Relaxed structures from a DFT study of these cases:
- the added Cu atom (originally bonded to 3 Cu) carrying 2 Cl and 1 PMe3 on Cu(111) with an adatom
- the reaction CuCl2(PMe3)* + PMe3(g) → CuCl2(PMe3)2* at the added Cu atom (originally bonded to 3 Cu) on Cu(111) with an adatom
- the reaction CuCl2(PMe3)2* → CuCl2(PMe3)2(g) at the added Cu atom (originally bonded to 3 Cu) on Cu(111) with an adatom
- the reaction Cu* + 2 HCl(g) + 2 PMe3(g) → CuCl2(PMe3)2(g) + H2(g) at the added Cu atom (originally bonded to 3 Cu) on Cu(111) with an adatom
- the etch reaction Cu(s) + 2 HCl(g) + 2 PMe3(g) → CuCl2(PMe3)2(g) + H2(g) of bulk Cu (Fm-3m)
- the added Cu atom (originally bonded to 3 Cu) carrying 2 Cl and 2 PMe3 on Cu(111) with an adatom

They can include metastable forms and reference structures, such as a clean host or a free molecule. Learned potentials proposed many of the starting structures, and made any amorphous part.

A slab (C6Cl2Cu76H18P2), relaxed in r2SCAN+rVV10 with the first 25 atoms held:
104
Lattice="12.5875 0 0 6.2938 10.9011 0 0 0 25" pbc="T T F"
Cu 1.259 0.727 6
Cu 3.776 0.727 6
Cu 6.294 0.727 6
Cu 8.811 0.727 6
Cu 11.329 0.727 6
Cu 2.518 2.907 6
Cu 5.035 2.907 6
Cu 7.553 2.907 6
Cu 10.07 2.907 6
Cu 12.588 2.907 6
Cu 3.776 5.087 6
Cu 6.294 5.087 6
Cu 8.811 5.087 6
Cu 11.329 5.087 6
Cu 13.846 5.087 6
Cu 5.035 7.267 6
Cu 7.553 7.267 6
Cu 10.07 7.267 6
Cu 12.588 7.267 6
Cu 15.105 7.267 6
Cu 6.294 9.448 6
Cu 8.811 9.448 6
Cu 11.329 9.448 6
Cu 13.846 9.448 6
Cu 16.364 9.448 6
Cu 2.516 1.451 8.025
Cu 5.033 1.453 8.022
Cu 3.776 3.633 8.031
Cu 6.292 3.632 8.021
Cu 8.816 3.631 8.041
Cu 13.847 3.632 8.027
Cu 5.036 5.815 8.026
Cu 7.554 5.819 8.022
Cu 10.07 5.803 8.045
Cu 12.585 5.817 8.024
Cu 15.104 5.811 8.026
Cu 6.299 7.994 8.022
Cu 8.815 7.995 8.022
Cu 11.326 7.995 8.02
Cu 13.851 8 8.046
Cu 16.356 8 8.044
Cu 7.553 10.176 8.021
Cu 10.072 10.174 8.023
Cu 12.6 10.182 8.047
Cu 15.102 10.174 8.049
Cu 17.614 10.177 8.042
Cu 7.567 1.448 8.07
Cu 10.067 1.449 8.069
Cu 12.573 1.463 8.053
Cu 11.321 3.627 8.051
Cu 7.519 4.387 10.038
Cu 12.615 4.376 10.045
Cu 5.066 8.696 10.047
Cu 12.559 8.707 10.048
Cu 2.519 -0.001 10.061
Cu 5.015 0.005 10.058
Cu 7.517 0.01 10.116
Cu 1.277 2.18 10.061
Cu 3.772 2.179 10.062
Cu 6.267 2.194 10.058
Cu 8.778 2.207 10.091
Cu 11.367 2.165 10.117
Cu 2.522 4.357 10.067
Cu 5.027 4.362 10.064
Cu 10.066 4.41 10.094
Cu 3.781 6.523 10.063
Cu 6.293 6.542 10.065
Cu 13.844 6.528 10.065
Cu 8.803 6.558 10.062
Cu 11.332 6.553 10.061
Cu 7.561 8.722 10.057
Cu 10.066 8.725 10.06
Cu 15.106 8.673 10.097
Cu 6.315 10.888 10.061
Cu 16.392 10.869 10.08
Cl 10.145 2.894 12.086
Cl 15.025 10.183 12.091
H 5.949 0.938 12.732
H 7.022 3.597 12.733
H 5.572 9.492 12.729
H 12.928 1.248 12.751
Cu 9.437 1.085 13.572
C 6.032 0.922 13.824
C 12.84 1.261 13.842
C 7.107 3.557 13.824
C 18.068 9.524 13.819
H 7.909 4.234 14.119
H 17.266 8.841 14.104
H 12.416 10.78 14.132
H 12.742 2.301 14.155
P 11.358 0.321 14.328
H 1.156 0.825 14.275
H 5.127 1.359 14.253
P 7.514 1.854 14.322
H 6.162 3.885 14.263
H 6.424 9.195 14.261
C 11.509 0.244 16.149
C 7.355 1.918 16.143
H 6.381 2.315 16.441
H 18.774 10.746 16.449
H 7.473 0.914 16.553
H 11.386 1.243 16.568
H 8.142 2.55 16.555
H 17.015 10.508 16.553

A slab (C6Cl2Cu76H18P2), relaxed in r2SCAN+rVV10 with the first 25 atoms held:
104
Lattice="12.5875 0 0 6.2938 10.9011 0 0 0 25" pbc="T T F"
Cu 1.259 0.727 6
Cu 3.776 0.727 6
Cu 6.294 0.727 6
Cu 8.811 0.727 6
Cu 11.329 0.727 6
Cu 2.518 2.907 6
Cu 5.035 2.907 6
Cu 7.553 2.907 6
Cu 10.07 2.907 6
Cu 12.588 2.907 6
Cu 3.776 5.087 6
Cu 6.294 5.087 6
Cu 8.811 5.087 6
Cu 11.329 5.087 6
Cu 13.846 5.087 6
Cu 5.035 7.267 6
Cu 7.553 7.267 6
Cu 10.07 7.267 6
Cu 12.588 7.267 6
Cu 15.105 7.267 6
Cu 6.294 9.448 6
Cu 8.811 9.448 6
Cu 11.329 9.448 6
Cu 13.846 9.448 6
Cu 16.364 9.448 6
Cu 2.517 1.451 8.025
Cu 5.033 1.454 8.022
Cu 3.776 3.633 8.03
Cu 6.292 3.632 8.021
Cu 8.816 3.631 8.042
Cu 13.847 3.633 8.027
Cu 5.036 5.816 8.026
Cu 7.554 5.819 8.022
Cu 10.07 5.803 8.046
Cu 12.586 5.817 8.024
Cu 15.105 5.812 8.027
Cu 6.298 7.994 8.022
Cu 8.814 7.995 8.022
Cu 11.326 7.995 8.019
Cu 13.851 8 8.045
Cu 16.358 8.001 8.044
Cu 7.553 10.176 8.02
Cu 10.072 10.174 8.023
Cu 12.6 10.183 8.046
Cu 15.102 10.174 8.05
Cu 17.612 10.177 8.043
Cu 7.568 1.449 8.07
Cu 10.067 1.448 8.071
Cu 12.574 1.463 8.051
Cu 11.32 3.627 8.051
Cu 7.518 4.387 10.039
Cu 12.615 4.376 10.045
Cu 5.066 8.696 10.049
Cu 12.56 8.707 10.047
Cu 2.52 -0.001 10.059
Cu 5.015 0.005 10.058
Cu 7.518 0.01 10.115
Cu 1.278 2.18 10.06
Cu 3.772 2.18 10.062
Cu 6.267 2.195 10.056
Cu 8.777 2.207 10.093
Cu 11.367 2.165 10.114
Cu 2.522 4.358 10.066
Cu 5.027 4.362 10.064
Cu 10.066 4.41 10.095
Cu 3.781 6.524 10.063
Cu 6.293 6.543 10.063
Cu 13.844 6.528 10.065
Cu 8.803 6.558 10.062
Cu 11.332 6.553 10.06
Cu 7.561 8.722 10.057
Cu 10.066 8.724 10.059
Cu 15.106 8.673 10.094
Cu 6.315 10.888 10.056
Cu 16.393 10.869 10.087
Cl 10.147 2.882 12.086
Cl 15.027 10.209 12.09
H 5.995 0.943 12.711
H 12.897 1.165 12.665
H 7.07 3.616 12.728
H 5.478 9.433 12.733
Cu 9.444 1.089 13.595
C 6.048 0.941 13.804
C 12.844 1.209 13.758
C 7.128 3.575 13.82
C 18.034 9.49 13.825
H 12.77 2.26 14.042
H 7.923 4.252 14.136
H 12.422 10.804 14.13
H 1.17 0.774 14.172
H 5.134 1.387 14.202
H 6.172 3.904 14.236
H 17.245 8.822 14.171
H 6.41 9.165 14.223
P 11.368 0.303 14.317
P 7.522 1.872 14.329
C 11.594 0.259 16.131
C 7.323 1.939 16.145
H 6.34 2.328 16.42
H 6.28 10.756 16.397
H 11.502 1.269 16.532
H 7.441 0.937 16.559
H 8.095 2.58 16.572
H 17.111 10.541 16.581

A slab (C6Cl2Cu76H18P2), relaxed in r2SCAN+rVV10 with the first 25 atoms held:
104
Lattice="12.5875 0 0 6.2938 10.9011 0 0 0 25" pbc="T T F"
Cu 1.259 0.727 6
Cu 3.776 0.727 6
Cu 6.294 0.727 6
Cu 8.811 0.727 6
Cu 11.329 0.727 6
Cu 2.518 2.907 6
Cu 5.035 2.907 6
Cu 7.553 2.907 6
Cu 10.07 2.907 6
Cu 12.588 2.907 6
Cu 3.776 5.087 6
Cu 6.294 5.087 6
Cu 8.811 5.087 6
Cu 11.329 5.087 6
Cu 13.846 5.087 6
Cu 5.035 7.267 6
Cu 7.553 7.267 6
Cu 10.07 7.267 6
Cu 12.588 7.267 6
Cu 15.105 7.267 6
Cu 6.294 9.448 6
Cu 8.811 9.448 6
Cu 11.329 9.448 6
Cu 13.846 9.448 6
Cu 16.364 9.448 6
Cu 2.52 1.45 8.022
Cu 5.031 1.449 8.022
Cu 7.557 1.45 8.042
Cu 12.58 1.46 8.043
Cu 3.776 3.632 8.026
Cu 6.295 3.636 8.021
Cu 13.838 3.636 8.043
Cu 5.036 5.815 8.03
Cu 7.552 5.815 8.022
Cu 10.069 5.799 8.047
Cu 12.585 5.807 8.045
Cu 15.107 5.816 8.026
Cu 6.296 7.996 8.025
Cu 8.813 7.992 8.023
Cu 11.327 7.996 8.019
Cu 13.843 7.994 8.024
Cu 16.366 7.994 8.027
Cu 7.552 10.173 8.021
Cu 10.071 10.171 8.022
Cu 12.597 10.179 8.045
Cu 10.073 1.458 8.071
Cu 8.823 3.622 8.071
Cu 11.328 3.636 8.05
Cu 15.107 10.184 8.05
Cu 17.608 10.181 8.052
Cu 1.297 2.167 10.048
Cu 6.255 2.196 10.039
Cu 11.326 6.57 10.049
Cu 15.105 8.688 10.045
Cu 3.776 2.18 10.066
Cu 8.771 2.196 10.093
Cu 11.37 2.17 10.087
Cu 2.535 4.365 10.062
Cu 5.031 4.367 10.064
Cu 7.528 4.376 10.057
Cu 10.045 4.385 10.116
Cu 12.628 4.385 10.093
Cu 3.781 6.537 10.065
Cu 6.293 6.544 10.063
Cu 13.856 6.548 10.065
Cu 8.798 6.554 10.06
Cu 5.045 8.703 10.061
Cu 7.555 8.719 10.061
Cu 10.065 8.723 10.058
Cu 12.578 8.711 10.06
Cu 6.317 10.887 10.059
Cu 8.815 10.894 10.059
Cu 11.31 10.9 10.062
Cu 13.801 10.878 10.093
Cu 16.396 10.873 10.114
Cl 8.869 0.667 12.082
Cl 11.27 3.651 12.09
H 0.849 1.346 12.732
H 6.709 3.006 12.702
H 8.5 5.246 12.726
H 17.983 9.994 12.721
Cu 10.066 2.162 13.597
C 13.372 1.376 13.824
C 6.76 2.967 13.795
C 8.533 5.191 13.818
C 17.917 10.039 13.812
H 6.547 1.942 14.102
H 13.569 2.401 14.141
H 9.481 5.622 14.143
H 16.964 9.595 14.105
H 1.54 0.707 14.24
H 6.007 3.643 14.206
H 7.701 5.768 14.226
H 6.155 9.464 14.239
P 11.696 0.879 14.335
P 8.435 3.446 14.325
C 8.265 3.565 16.141
C 11.857 0.751 16.151
H 0.104 0.104 16.43
H 7.437 4.22 16.42
H 10.935 0.348 16.572
H 12.019 1.745 16.571
H 8.093 2.571 16.555
H 9.191 3.956 16.564

A molecule (C6Cl2CuH18P2, net moment 1 μB), relaxed in r2SCAN+rVV10:
29
C6Cl2CuH18P2
Cu -0.249 0.005 0.084
Cl -1.539 -0.565 -1.665
Cl -0.193 0.6 2.249
P 0.217 -2.15 0.565
C 1.51 -2.479 1.798
C -1.282 -2.87 1.291
C 0.615 -3.255 -0.822
H 1.542 -3.539 2.059
H 1.3 -1.881 2.684
H 2.48 -2.178 1.402
H -1.131 -3.92 1.55
H -2.094 -2.781 0.569
H -1.542 -2.302 2.183
H -0.157 -3.143 -1.583
H 1.572 -2.968 -1.257
H 0.667 -4.295 -0.492
P -0.092 2.148 -0.607
C 0.202 2.445 -2.375
C -1.697 2.931 -0.286
C 1.104 3.22 0.242
H -0.522 1.865 -2.946
H 1.202 2.105 -2.643
H 0.106 3.506 -2.616
H -1.694 3.978 -0.594
H -2.464 2.385 -0.834
H -1.909 2.859 0.781
H 0.947 3.126 1.316
H 0.985 4.261 -0.065
H 2.118 2.892 0.012
